Relaxed structures: Pnma LaInO3(100) on F-43m GaAs(110)

1 cell of LaInO3(100) on 2 of GaAs(110), with [001] along [001]; the film is strained by −1.3% and −2.9% in the plane and +2.1% along its normal. The learned potential PET-MAD placed the film on the substrate, for up to three pairs of terminations. DFT then relaxed up to 6 Å on each side of the interface, with the rest of the substrate held and the rest of the film rigid, and the same atoms of each slab alone.

The interface (24 As, 24 Ga, 14 In, 14 La and 42 O atoms), relaxed in r2SCAN+rVV10:
118
Lattice="0 5.6497 0 -7.9899 0 0 0 0 57.6" pbc="T T F"
As -4.003 1.229 6.787
As -0.008 1.229 6.787
Ga -6 2.421 7.456
Ga -2.005 2.421 7.456
Ga -3.996 0.015 8.941
Ga -0.001 0.015 8.941
As -5.995 4.246 9.04
As -2 4.246 9.04
As -3.996 1.387 11.006
As -0.001 1.387 11.006
Ga -5.992 2.811 11.038
Ga -1.998 2.811 11.038
Ga -3.995 0 13.02
Ga 0 0 13.02
As -5.992 4.237 13.02
As -1.998 4.237 13.02
As -3.995 1.412 15.017
As 0 1.412 15.017
Ga -5.992 2.825 15.017
Ga -1.998 2.825 15.017
Ga -3.995 0 17.015
Ga 0 0 17.015
As -5.992 4.237 17.015
As -1.998 4.237 17.015
As -3.995 1.412 19.012
As 0 1.412 19.012
Ga -5.992 2.825 19.012
Ga -1.998 2.825 19.012
Ga -3.995 0 21.01
Ga 0 0 21.01
As -5.992 4.237 21.01
As -1.998 4.237 21.01
As -3.995 1.412 23.007
As 0 1.412 23.007
Ga -5.992 2.825 23.007
Ga -1.998 2.825 23.007
As -1.997 4.215 25.021
As -5.991 4.257 24.979
Ga -3.976 5.646 25
Ga -0.017 5.646 25
Ga -5.991 2.835 26.949
As -7.988 1.425 26.989
As -3.994 1.425 26.989
Ga -1.997 2.856 27.07
Ga -7.843 5.557 28.88
Ga -4.13 5.558 28.881
As -5.988 3.973 29.066
As -1.994 4.224 29.119
O -7.751 0.819 30.597
O -4.197 0.82 30.599
La -1.975 1.835 31.291
In -7.933 4.719 31.828
In -4 4.719 31.828
La -5.971 1.842 32.014
O -5.967 4.147 32.097
O -1.973 5.299 32.121
O -3.511 2.868 32.779
O -0.435 2.869 32.778
O -7.597 0.134 33.651
O -4.336 0.131 33.653
O -5.967 2.471 34.449
La -1.973 4.674 34.453
In -3.971 1.901 34.749
In -7.964 1.903 34.751
O -1.972 1.294 35.052
La -5.968 4.786 35.066
O -3.524 3.633 35.932
O -0.423 3.636 35.93
O -7.5 0.812 36.59
O -4.427 0.805 36.59
La -1.975 1.985 37.416
O -5.972 4.07 37.49
In -7.963 4.716 37.781
In -3.968 4.716 37.781
La -5.962 1.797 38.142
O -1.966 5.362 38.071
O -3.51 2.973 38.968
O -0.434 2.968 38.969
O -7.506 0.149 39.625
O -4.432 0.143 39.624
O -5.962 2.537 40.523
La -1.966 4.62 40.453
In -7.964 1.89 40.814
In -3.969 1.891 40.813
O -1.977 1.243 41.104
La -5.969 4.811 41.176
O -3.503 3.636 42.007
O -0.435 3.629 42.006
O -7.5 0.812 42.658
O -4.427 0.805 42.658
La -1.975 1.985 43.484
O -5.972 4.07 43.559
In -7.963 4.716 43.849
In -3.968 4.716 43.849
O -1.966 5.362 44.139
La -5.962 1.797 44.21
O -3.51 2.973 45.037
O -0.434 2.968 45.037
O -7.506 0.149 45.693
O -4.432 0.143 45.693
La -1.972 4.626 46.478
O -5.968 2.512 46.662
In -7.982 1.875 46.897
In -3.957 1.874 46.899
O -1.974 1.233 47.224
La -5.97 4.843 47.287
O -3.56 3.685 47.968
O -0.386 3.684 47.972
O -7.503 0.773 48.756
O -4.438 0.771 48.753
La -1.972 1.956 49.676
O -5.97 4.321 49.803
In -3.861 4.636 49.845
In -0.088 4.636 49.848
La -5.97 1.987 50.235
O -1.975 5.38 50.296
O -3.824 2.787 50.816
O -0.126 2.79 50.823

The strained slab of Pnma LaInO3(100) alone (14 In, 14 La and 42 O atoms), relaxed in r2SCAN+rVV10:
70
Lattice="0 5.6497 0 -7.9899 0 0 0 0 33.6" pbc="T T F"
O -7.822 1.002 6.812
O -4.112 1.002 6.813
O -5.967 4.061 7.304
La -1.972 1.809 7.397
In -7.856 4.793 7.766
In -4.077 4.793 7.766
O -1.972 5.07 7.759
La -5.967 1.834 7.943
O -3.512 3.016 8.871
O -0.431 3.016 8.871
O -7.557 0.097 9.637
O -4.377 0.096 9.637
La -1.972 4.585 10.339
O -5.966 2.548 10.389
In -7.948 1.904 10.717
In -3.984 1.903 10.715
O -1.972 1.26 10.92
La -5.967 4.805 11.132
O -3.499 3.617 11.936
O -0.447 3.62 11.934
O -7.499 0.817 12.57
O -4.426 0.81 12.571
La -1.974 1.99 13.396
O -5.97 4.075 13.471
In -7.962 4.721 13.762
In -3.967 4.721 13.761
La -5.961 1.802 14.122
O -1.965 5.367 14.052
O -3.509 2.978 14.949
O -0.433 2.974 14.95
O -4.431 0.148 15.605
O -7.505 0.154 15.605
La -1.965 4.625 16.434
O -5.96 2.542 16.503
In -7.963 1.895 16.794
In -3.967 1.896 16.794
O -1.976 1.248 17.085
La -5.968 4.816 17.157
O -3.502 3.642 17.987
O -0.434 3.634 17.986
O -7.499 0.817 18.639
O -4.426 0.81 18.639
La -1.974 1.99 19.464
O -5.97 4.075 19.539
In -7.962 4.721 19.83
In -3.967 4.721 19.829
O -1.965 5.367 20.12
La -5.961 1.802 20.19
O -3.509 2.978 21.017
O -0.433 2.974 21.018
O -4.431 0.148 21.673
O -7.505 0.154 21.673
La -1.97 4.631 22.458
O -5.967 2.517 22.642
In -7.98 1.88 22.878
In -3.956 1.879 22.879
O -1.973 1.239 23.205
La -5.968 4.848 23.268
O -3.558 3.69 23.949
O -0.385 3.689 23.952
O -7.502 0.779 24.737
O -4.437 0.776 24.733
La -1.971 1.961 25.656
O -5.968 4.326 25.784
In -3.86 4.641 25.825
In -0.086 4.641 25.828
La -5.968 1.992 26.216
O -1.974 5.385 26.277
O -3.823 2.792 26.796
O -0.125 2.795 26.803
